Relaxed surfaces of Al7Ga2 (P-3m1)

Miller indices refer to the conventional cell with roughly a = 2.8 Å, c = 21.2 Å. A slab's termination, or an adsorbate's site, needn't be the most stable one. Unless it was free, the lattice is the bulk crystal's, which may come from another functional.

A (0001) slab (7 Al and 2 Ga atoms), relaxed in RPBE:
9
Lattice="2.9033 0 0 -1.4517 2.5144 0 0 0 32.7708" pbc="T T F"
Ga 1.452 0.838 7.013
Al 0 0 9.434
Al 0 1.676 11.751
Al 1.452 0.838 14.067
Al 0 0 16.385
Al 0 1.676 18.703
Al 1.452 0.838 21.019
Al 0 0 23.337
Ga 0 1.676 25.758

A (0001) slab with Cl added as an adsorbate (21 Al, 1 Cl and 6 Ga atoms), relaxed in RPBE with the first 21 atoms held:
28
Lattice="0 5.0287 0 -4.355 2.5144 0 0 0 32.7708" pbc="T T F"
Ga -1.452 0.838 5.763
Ga -2.903 3.352 5.763
Ga 0 3.352 5.763
Al 0 0 8.184
Al -1.452 2.514 8.184
Al -2.903 5.029 8.184
Al -2.903 1.676 10.501
Al 0 1.676 10.501
Al -1.452 4.191 10.501
Al -1.452 0.838 12.817
Al -2.903 3.352 12.817
Al 0 3.352 12.817
Al 0 0 15.135
Al -1.452 2.514 15.135
Al -2.903 5.029 15.135
Al -2.903 1.676 17.453
Al 0 1.676 17.453
Al -1.452 4.191 17.453
Al -1.452 0.838 19.769
Al -2.903 3.352 19.769
Al 0 3.352 19.769
Al -4.353 2.523 22.147
Al -1.442 2.509 22.148
Al -2.91 5.023 22.147
Ga -1.443 4.188 24.51
Ga -2.896 6.699 24.51
Ga -4.326 4.174 25.423
Cl -0.071 1.717 27.631

A (0001) slab with Cl added as an adsorbate (21 Al, 1 Cl and 6 Ga atoms), relaxed in RPBE with the first 21 atoms held:
28
Lattice="0 5.0287 0 -4.355 2.5144 0 0 0 32.7708" pbc="T T F"
Ga -1.452 0.838 5.763
Ga -2.903 3.352 5.763
Ga 0 3.352 5.763
Al 0 0 8.184
Al -1.452 2.514 8.184
Al -2.903 5.029 8.184
Al -2.903 1.676 10.501
Al 0 1.676 10.501
Al -1.452 4.191 10.501
Al -1.452 0.838 12.817
Al -2.903 3.352 12.817
Al 0 3.352 12.817
Al 0 0 15.135
Al -1.452 2.514 15.135
Al -2.903 5.029 15.135
Al -2.903 1.676 17.453
Al 0 1.676 17.453
Al -1.452 4.191 17.453
Al -1.452 0.838 19.769
Al -2.903 3.352 19.769
Al 0 3.352 19.769
Al -1.445 2.524 22.157
Al -2.91 5.038 22.161
Al -4.354 7.539 22.158
Ga -1.437 0.846 24.503
Ga -2.891 3.359 24.514
Ga -4.342 5.872 25.287
Cl -4.335 5.884 27.504

A (0001) slab (21 Al and 6 Ga atoms), relaxed in RPBE with the first 21 atoms held:
27
Lattice="0 5.0287 0 -4.355 2.5144 0 0 0 32.7708" pbc="T T F"
Ga -1.452 0.838 5.763
Ga -2.903 3.352 5.763
Ga 0 3.352 5.763
Al 0 0 8.184
Al -1.452 2.514 8.184
Al -2.903 5.029 8.184
Al -2.903 1.676 10.501
Al 0 1.676 10.501
Al -1.452 4.191 10.501
Al -1.452 0.838 12.817
Al -2.903 3.352 12.817
Al 0 3.352 12.817
Al 0 0 15.135
Al -1.452 2.514 15.135
Al -2.903 5.029 15.135
Al -2.903 1.676 17.453
Al 0 1.676 17.453
Al -1.452 4.191 17.453
Al -1.452 0.838 19.769
Al -2.903 3.352 19.769
Al 0 3.352 19.769
Al -4.354 2.514 22.188
Al -1.449 2.515 22.188
Al -2.903 5.03 22.188
Ga -1.448 0.839 24.628
Ga -2.9 3.353 24.628
Ga -4.352 5.868 24.647
